Relaxed structures from a DFT study of Ga on As's site at the Ga core of the 30° Shockley partial in GaAs (F-43m)

They can include metastable forms and reference structures, such as a clean host or a free molecule. Learned potentials proposed many of the starting structures, and made any amorphous part.

The defect in the dipole's cell (As287Ga289), relaxed in r2SCAN:
576
Lattice="21.4436 -19.6645 0.9696 20.3312 19.6645 -0.8532 0 0 16.0337" pbc="T T T"
As 12.485 9.412 -0.366
Ga 28.726 10.223 -0.28
As 17.196 6.14 -0.198
As 24.157 6.12 -0.16
Ga 19.52 6.946 -0.181
Ga 26.463 6.934 -0.208
As 19.489 9.396 -0.168
As 26.43 9.386 -0.201
Ga 14.824 10.217 -0.244
As 14.85 12.678 -0.203
Ga 21.807 10.202 -0.146
As 21.803 12.657 -0.113
Ga 17.184 13.487 -0.118
Ga 24.113 13.471 -0.142
As 24.136 15.927 -0.069
Ga 15.214 0.42 0.048
As 17.25 15.944 -0.035
Ga 19.582 16.773 -0.009
As 12.97 -0.453 0.14
Ga 26.861 -2.861 0.234
Ga 12.987 -2.915 0.288
As 31.638 -3.584 0.396
Ga 10.73 -6.305 0.474
Ga 31.615 -6.065 0.496
As 10.758 -3.895 0.479
As 8.393 -7.008 0.601
Ga 6.098 -2.904 0.725
Ga 33.995 -2.805 0.864
As 6.14 -0.429 0.862
Ga 3.901 0.439 0.972
As 41.225 -0.427 1.107
Ga 38.937 0.41 1.173
As 4.218 2.882 1.207
As 34.164 -0.364 1.286
Ga 6.578 3.686 1.267
As 6.632 6.143 1.367
Ga 34.491 3.747 1.51
As 34.53 6.189 1.541
Ga 8.976 6.931 1.551
Ga 11.304 10.256 1.603
As 11.425 2.811 1.679
As 32.193 2.994 1.677
As 13.685 6.135 1.711
Ga 29.917 6.994 1.671
As 29.9 9.434 1.696
As 9.582 -0.622 1.766
Ga 13.741 3.68 1.79
Ga 27.686 3.675 1.845
As 20.686 6.118 1.826
As 27.633 6.13 1.784
Ga 22.998 6.935 1.843
Ga 16.014 6.95 1.792
As 15.99 9.406 1.775
Ga 18.322 10.204 1.829
Ga 25.27 10.195 1.812
As 25.261 12.648 1.844
As 25.39 2.85 1.899
As 18.433 2.861 1.898
Ga 20.748 3.67 1.898
As 22.959 9.386 1.859
As 18.336 12.662 1.889
Ga 20.658 13.475 1.906
As 23.223 -0.425 2.033
As 30.044 -0.409 1.955
Ga 25.524 0.399 2.001
As 20.708 15.934 1.987
Ga 23.024 16.766 1.966
As 16.278 -0.412 2.108
Ga 11.765 0.399 2.073
Ga 18.576 0.413 2.061
As 18.73 -16.79 2.215
Ga 21.042 -15.961 2.181
As 21.042 -3.683 2.187
Ga 16.409 -2.864 2.214
Ga 23.357 -2.874 2.185
As 21.106 -13.505 2.255
Ga 16.501 -12.67 2.316
Ga 23.425 -12.686 2.263
As 16.506 -10.219 2.339
As 23.445 -10.229 2.291
Ga 18.812 -9.404 2.293
Ga 25.768 -9.415 2.332
As 18.788 -6.951 2.275
As 25.763 -6.957 2.305
Ga 21.1 -6.136 2.257
As 14.117 -3.702 2.307
As 28.05 -3.68 2.283
Ga 30.37 -2.821 2.322
Ga 14.156 -6.156 2.354
Ga 28.088 -6.135 2.377
Ga 9.555 -3.01 2.41
Ga 32.17 0.654 2.381
As 30.43 -10.258 2.475
Ga 11.883 -9.44 2.469
As 11.863 -6.997 2.499
As 32.785 -6.932 2.533
Ga 7.231 -6.205 2.621
As 7.25 -3.759 2.674
Ga 7.492 0.412 2.749
Ga 35.128 -6.148 2.757
As 35.187 -3.691 2.848
Ga 37.546 -2.902 2.948
As 2.834 -0.432 2.981
Ga 0.549 0.411 3.045
As 37.793 -0.445 3.159
Ga 35.509 0.362 3.252
As 7.793 2.825 3.26
As 35.62 2.854 3.464
Ga 10.166 3.588 3.604
As 10.156 6.071 3.589
Ga 33.382 6.99 3.564
As 12.454 9.405 3.63
Ga 31.087 3.846 3.691
As 31.055 6.261 3.681
Ga 12.483 6.933 3.688
Ga 14.774 10.221 3.743
Ga 28.747 10.222 3.719
As 14.926 2.859 3.837
As 28.845 2.86 3.84
As 17.188 6.133 3.812
As 24.18 6.115 3.834
Ga 19.515 6.944 3.81
Ga 26.48 6.944 3.792
As 19.47 9.392 3.836
As 26.447 9.394 3.796
As 14.835 12.681 3.807
As 21.931 2.839 3.902
Ga 17.252 3.682 3.878
Ga 24.232 3.665 3.896
Ga 21.796 10.193 3.876
As 21.811 12.652 3.899
Ga 17.177 13.458 3.906
Ga 24.124 13.474 3.868
As 24.179 15.936 3.938
Ga 22.068 0.392 4.027
Ga 28.914 0.38 3.978
As 17.235 15.926 3.991
Ga 19.562 16.754 4.01
As 19.768 -0.413 4.056
As 26.629 -0.424 4.052
Ga 15.057 0.416 4.08
As 22.183 -16.789 4.179
Ga 17.58 -15.965 4.236
Ga 24.511 -15.957 4.188
As 17.577 -3.686 4.216
As 24.53 -3.691 4.216
Ga 19.878 -2.865 4.182
As 12.733 -0.433 4.196
As 17.642 -13.505 4.304
As 24.582 -13.501 4.271
Ga 19.951 -12.685 4.267
Ga 26.913 -12.686 4.332
As 19.965 -10.227 4.295
Ga 22.28 -9.41 4.291
As 15.328 -6.961 4.343
As 22.263 -6.955 4.271
Ga 17.631 -6.139 4.28
Ga 24.584 -6.145 4.294
Ga 12.94 -2.881 4.299
Ga 26.848 -2.867 4.251
As 13.054 -10.239 4.442
As 26.944 -10.225 4.35
Ga 15.352 -9.41 4.354
As 29.293 -6.934 4.407
As 31.657 -3.584 4.4
Ga 29.277 -9.407 4.458
Ga 10.67 -6.141 4.491
Ga 31.625 -6.067 4.501
As 10.637 -3.661 4.503
As 8.383 -6.994 4.61
Ga 6.166 -2.908 4.727
As 6.415 -0.443 4.82
Ga 34.037 -2.846 4.859
Ga 4.088 0.408 4.945
Ga 32.255 0.65 4.864
As 41.154 -0.439 5.14
Ga 38.868 0.409 5.212
As 4.247 2.867 5.206
As 34.378 -0.432 5.28
Ga 6.594 3.674 5.262
As 6.643 6.136 5.365
Ga 34.513 3.751 5.487
As 34.538 6.193 5.547
As 32.23 2.975 5.64
Ga 8.982 6.931 5.555
Ga 11.316 10.257 5.622
As 11.382 2.786 5.711
As 13.665 6.112 5.725
Ga 29.908 7.005 5.711
As 15.912 9.396 5.749
As 29.897 9.442 5.717
Ga 13.719 3.655 5.806
Ga 27.676 3.683 5.825
As 20.723 6.088 5.784
As 27.623 6.138 5.797
Ga 15.992 6.945 5.796
Ga 23.026 6.935 5.832
Ga 25.284 10.185 5.813
As 30.242 -0.352 5.948
As 18.442 2.869 5.901
As 25.381 2.854 5.912
Ga 20.766 3.639 5.896
As 22.979 9.38 5.866
Ga 18.247 10.08 5.862
As 18.336 12.597 5.906
As 25.253 12.635 5.861
Ga 20.649 13.437 5.923
Ga 18.595 0.415 6.034
Ga 25.487 0.401 6.042
As 20.713 15.91 5.991
Ga 23.026 16.761 5.961
As 16.303 -0.412 6.055
As 23.195 -0.421 6.067
As 18.718 -16.791 6.226
Ga 21.033 -15.959 6.192
As 21.039 -3.683 6.202
Ga 16.412 -2.867 6.208
Ga 23.352 -2.872 6.201
As 21.102 -13.502 6.265
Ga 16.506 -12.666 6.322
Ga 23.42 -12.678 6.273
As 23.447 -10.222 6.299
Ga 18.812 -9.403 6.304
Ga 25.773 -9.407 6.342
As 18.787 -6.949 6.289
As 25.773 -6.948 6.313
Ga 14.162 -6.158 6.348
Ga 21.098 -6.137 6.269
As 14.12 -3.703 6.285
As 28.074 -3.66 6.286
Ga 30.401 -2.785 6.32
Ga 11.624 0.388 6.269
As 16.505 -10.215 6.351
Ga 11.882 -9.442 6.444
As 11.867 -7 6.44
Ga 28.102 -6.122 6.383
As 30.44 -10.259 6.488
As 32.783 -6.932 6.546
Ga 7.223 -6.219 6.641
Ga 9.522 -3.009 6.628
As 7.224 -3.778 6.721
Ga 35.125 -6.151 6.782
As 35.172 -3.69 6.882
As 2.869 -0.431 6.921
Ga 7.349 0.432 6.949
Ga 37.523 -2.882 6.965
Ga 0.582 0.413 6.999
As 37.706 -0.421 7.209
As 9.517 -0.615 7.256
Ga 35.41 0.443 7.34
As 7.757 2.852 7.289
As 35.602 2.901 7.484
Ga 10.146 3.607 7.628
As 10.151 6.085 7.602
Ga 33.375 6.995 7.57
Ga 31.089 3.729 7.677
As 31.075 6.181 7.679
Ga 12.485 6.941 7.702
Ga 19.595 6.944 7.738
As 12.479 9.412 7.655
Ga 28.733 10.223 7.734
As 14.96 2.879 7.844
As 28.817 2.884 7.838
As 17.226 6.192 7.81
Ga 26.465 6.935 7.812
As 26.439 9.386 7.814
Ga 14.817 10.212 7.79
As 14.85 12.676 7.815
Ga 29.002 0.44 7.912
As 21.92 2.857 7.93
Ga 17.281 3.716 7.884
Ga 24.229 3.674 7.911
As 24.158 6.124 7.859
Ga 19.455 9.468 7.871
Ga 21.81 10.076 7.928
As 21.788 12.591 7.915
Ga 24.093 13.448 7.881
Ga 17.189 13.477 7.896
As 26.702 -0.411 8.029
As 17.248 15.939 7.976
As 24.131 15.913 7.951
Ga 19.579 16.767 8.005
As 19.726 -0.407 8.075
Ga 15.224 0.433 8.065
Ga 22.03 0.401 8.056
As 22.193 -16.789 8.177
Ga 24.521 -15.958 8.185
As 17.562 -3.678 8.227
As 24.541 -3.684 8.223
Ga 19.867 -2.862 8.192
As 12.976 -0.441 8.156
Ga 17.581 -15.961 8.251
As 17.64 -13.502 8.314
As 24.586 -13.502 8.27
Ga 19.95 -12.682 8.278
Ga 26.919 -12.696 8.333
As 19.968 -10.225 8.303
Ga 22.283 -9.408 8.3
As 22.27 -6.952 8.278
Ga 17.62 -6.135 8.29
Ga 24.591 -6.139 8.3
Ga 12.992 -2.907 8.304
Ga 26.862 -2.858 8.251
As 13.033 -10.219 8.45
As 26.945 -10.232 8.356
Ga 15.34 -9.408 8.363
As 15.314 -6.955 8.354
As 29.29 -6.937 8.417
As 31.641 -3.586 8.412
Ga 29.276 -9.411 8.465
Ga 10.733 -6.301 8.49
Ga 31.62 -6.068 8.513
As 10.762 -3.891 8.496
As 8.395 -7.007 8.618
Ga 6.094 -2.911 8.742
Ga 33.999 -2.808 8.881
As 6.139 -0.433 8.879
Ga 3.902 0.437 8.987
As 41.224 -0.43 9.123
Ga 38.936 0.409 9.183
As 4.219 2.881 9.223
As 34.163 -0.366 9.3
Ga 6.58 3.686 9.284
As 6.634 6.144 9.385
Ga 34.491 3.747 9.525
As 34.53 6.19 9.555
Ga 8.978 6.932 9.571
Ga 11.315 10.256 9.633
As 11.432 2.819 9.696
As 32.193 2.995 9.693
As 13.702 6.148 9.726
Ga 29.914 6.996 9.691
As 29.9 9.436 9.717
As 9.586 -0.617 9.782
Ga 13.748 3.693 9.808
As 27.629 6.133 9.807
As 20.681 6.168 9.834
Ga 16.032 6.989 9.809
As 15.995 9.439 9.815
Ga 25.319 10.2 9.847
Ga 18.339 10.281 9.814
As 18.439 2.881 9.915
As 25.387 2.855 9.921
Ga 20.752 3.693 9.914
Ga 27.684 3.678 9.865
Ga 23.012 6.937 9.875
As 23.029 9.385 9.909
As 25.268 12.65 9.862
As 18.307 12.724 9.946
Ga 20.646 13.474 9.913
As 30.044 -0.409 9.97
Ga 25.525 0.403 10.021
As 20.709 15.937 10.001
Ga 23.022 16.769 9.981
As 16.282 -0.401 10.126
As 23.222 -0.418 10.057
Ga 11.769 0.405 10.091
Ga 18.581 0.423 10.078
As 18.732 -16.79 10.23
Ga 21.043 -15.96 10.196
As 21.043 -3.681 10.204
Ga 16.413 -2.858 10.232
Ga 23.357 -2.87 10.205
As 21.107 -13.504 10.271
Ga 16.5 -12.669 10.332
Ga 23.425 -12.685 10.279
As 23.446 -10.228 10.306
Ga 18.811 -9.404 10.309
Ga 25.77 -9.415 10.348
As 25.765 -6.957 10.321
As 18.789 -6.95 10.291
Ga 21.101 -6.136 10.273
As 14.12 -3.696 10.324
As 28.052 -3.68 10.299
Ga 30.373 -2.822 10.338
As 16.504 -10.218 10.354
Ga 14.158 -6.152 10.37
Ga 28.091 -6.135 10.393
Ga 9.559 -3.005 10.427
Ga 32.171 0.654 10.395
As 30.438 -10.257 10.499
Ga 11.883 -9.438 10.487
As 11.865 -6.994 10.516
As 32.788 -6.933 10.553
Ga 7.236 -6.199 10.637
As 7.254 -3.755 10.691
Ga 35.132 -6.149 10.777
Ga 7.493 0.414 10.764
As 35.188 -3.691 10.864
Ga 37.544 -2.89 10.96
As 2.834 -0.429 10.997
Ga 0.549 0.417 11.058
As 37.79 -0.435 11.169
Ga 35.508 0.367 11.265
As 7.796 2.828 11.276
As 35.618 2.857 11.48
Ga 10.17 3.592 11.622
As 10.165 6.076 11.606
Ga 33.383 6.991 11.58
Ga 31.087 3.847 11.707
As 31.055 6.262 11.698
Ga 12.495 6.941 11.706
As 12.474 9.413 11.668
Ga 28.759 10.224 11.749
As 17.194 6.143 11.827
Ga 26.476 6.945 11.82
Ga 19.511 6.977 11.842
As 26.464 9.396 11.838
Ga 14.805 10.229 11.791
As 14.835 12.693 11.834
As 14.93 2.865 11.855
As 21.92 2.865 11.932
As 28.845 2.859 11.857
Ga 17.255 3.691 11.901
Ga 24.228 3.667 11.923
As 24.172 6.117 11.873
As 19.474 9.427 11.855
Ga 21.803 10.204 11.879
As 21.814 12.664 11.908
Ga 17.158 13.528 11.934
Ga 24.127 13.481 11.882
Ga 22.062 0.409 12.048
Ga 28.916 0.379 11.995
As 24.181 15.943 11.953
As 17.222 15.974 12.015
Ga 19.56 16.772 12.02
As 19.768 -0.408 12.073
As 26.629 -0.423 12.069
Ga 15.058 0.422 12.1
As 22.184 -16.785 12.194
Ga 24.512 -15.954 12.204
As 17.579 -3.683 12.233
As 24.531 -3.692 12.232
Ga 19.88 -2.862 12.198
As 12.735 -0.428 12.213
Ga 17.579 -15.965 12.251
As 17.641 -13.505 12.318
As 24.582 -13.499 12.287
Ga 19.95 -12.684 12.283
Ga 26.914 -12.685 12.348
As 19.964 -10.226 12.31
Ga 22.279 -9.41 12.306
As 22.264 -6.955 12.287
Ga 17.632 -6.137 12.297
Ga 24.584 -6.145 12.31
Ga 12.942 -2.878 12.317
Ga 26.85 -2.867 12.267
As 26.944 -10.224 12.367
Ga 15.353 -9.409 12.371
As 15.329 -6.96 12.359
As 29.294 -6.933 12.424
As 31.658 -3.583 12.417
As 13.055 -10.238 12.459
Ga 29.277 -9.406 12.475
Ga 10.673 -6.138 12.508
Ga 31.625 -6.066 12.517
As 10.639 -3.658 12.519
As 8.388 -6.992 12.627
Ga 6.168 -2.904 12.743
As 6.416 -0.439 12.837
Ga 34.039 -2.843 12.875
Ga 32.256 0.648 12.879
Ga 4.09 0.414 12.959
As 41.154 -0.426 13.153
Ga 38.866 0.412 13.227
As 4.248 2.872 13.221
As 34.381 -0.43 13.296
Ga 6.595 3.677 13.277
As 6.645 6.138 13.38
Ga 34.512 3.754 13.503
As 34.539 6.194 13.563
Ga 8.985 6.932 13.57
Ga 11.312 10.259 13.642
As 11.385 2.79 13.727
As 32.231 2.974 13.655
As 13.677 6.122 13.742
Ga 29.91 7.004 13.73
As 29.905 9.441 13.744
Ga 13.723 3.659 13.825
Ga 27.676 3.681 13.844
As 27.626 6.135 13.817
Ga 16.011 6.949 13.817
As 15.994 9.406 13.798
Ga 25.274 10.195 13.839
As 18.44 2.866 13.92
As 25.381 2.851 13.932
Ga 20.751 3.682 13.925
As 20.683 6.133 13.85
Ga 22.998 6.937 13.868
As 22.964 9.388 13.878
Ga 18.329 10.214 13.861
As 25.258 12.645 13.874
As 18.336 12.672 13.91
Ga 20.66 13.482 13.92
As 30.244 -0.353 13.964
As 20.716 15.94 14
Ga 23.032 16.777 13.974
As 16.304 -0.415 14.072
As 23.194 -0.421 14.081
Ga 18.594 0.417 14.051
Ga 25.486 0.399 14.06
As 18.716 -16.788 14.242
Ga 21.031 -15.957 14.208
As 21.039 -3.683 14.218
Ga 16.411 -2.867 14.225
Ga 23.351 -2.872 14.215
As 21.101 -13.501 14.281
Ga 16.507 -12.666 14.338
Ga 23.419 -12.678 14.289
As 23.445 -10.221 14.314
Ga 18.813 -9.403 14.321
As 18.787 -6.95 14.305
As 25.772 -6.949 14.329
Ga 21.098 -6.137 14.285
As 14.12 -3.705 14.302
As 28.074 -3.661 14.303
Ga 30.4 -2.785 14.336
Ga 11.625 0.389 14.288
As 16.506 -10.216 14.367
Ga 25.77 -9.408 14.358
Ga 14.162 -6.158 14.365
Ga 28.101 -6.122 14.399
As 30.437 -10.257 14.506
Ga 11.887 -9.443 14.466
As 11.868 -7.001 14.457
As 32.779 -6.93 14.566
Ga 9.523 -3.007 14.645
Ga 7.228 -6.215 14.656
As 7.225 -3.774 14.736
Ga 35.119 -6.143 14.799
As 35.17 -3.684 14.904
As 2.872 -0.42 14.936
Ga 37.517 -2.862 14.994
Ga 0.582 0.419 15.015
Ga 7.349 0.434 14.966
As 37.704 -0.407 15.233
As 9.516 -0.613 15.273
As 7.756 2.854 15.305
Ga 35.408 0.449 15.358
As 35.599 2.906 15.501
Ga 10.146 3.607 15.644
As 10.151 6.085 15.617
Ga 33.378 6.994 15.587
Ga 31.091 3.726 15.693
As 31.078 6.179 15.696
Ga 12.485 6.94 15.716
Ga 29.003 0.438 15.928
As 14.948 2.858 15.861
As 21.916 2.852 15.942
As 28.82 2.881 15.854
Ga 17.261 3.691 15.903
Ga 24.222 3.669 15.928
As 26.703 -0.414 16.045
As 19.724 -0.412 16.091
Ga 22.027 0.401 16.066
As 22.192 -16.785 16.193
Ga 24.52 -15.957 16.202
As 17.561 -3.682 16.243
As 24.541 -3.686 16.236
Ga 19.865 -2.863 16.208
Ga 17.579 -15.961 16.268
As 17.64 -13.502 16.331
As 24.585 -13.502 16.286
Ga 19.95 -12.683 16.295
Ga 26.919 -12.696 16.349
As 19.968 -10.226 16.32
Ga 22.282 -9.408 16.317
As 22.269 -6.953 16.295
Ga 17.619 -6.136 16.307
Ga 24.59 -6.141 16.316
As 26.939 -10.232 16.372
Ga 15.344 -9.41 16.381
As 15.314 -6.957 16.371
As 29.286 -6.936 16.434
As 13.038 -10.221 16.469
Ga 29.268 -9.41 16.48
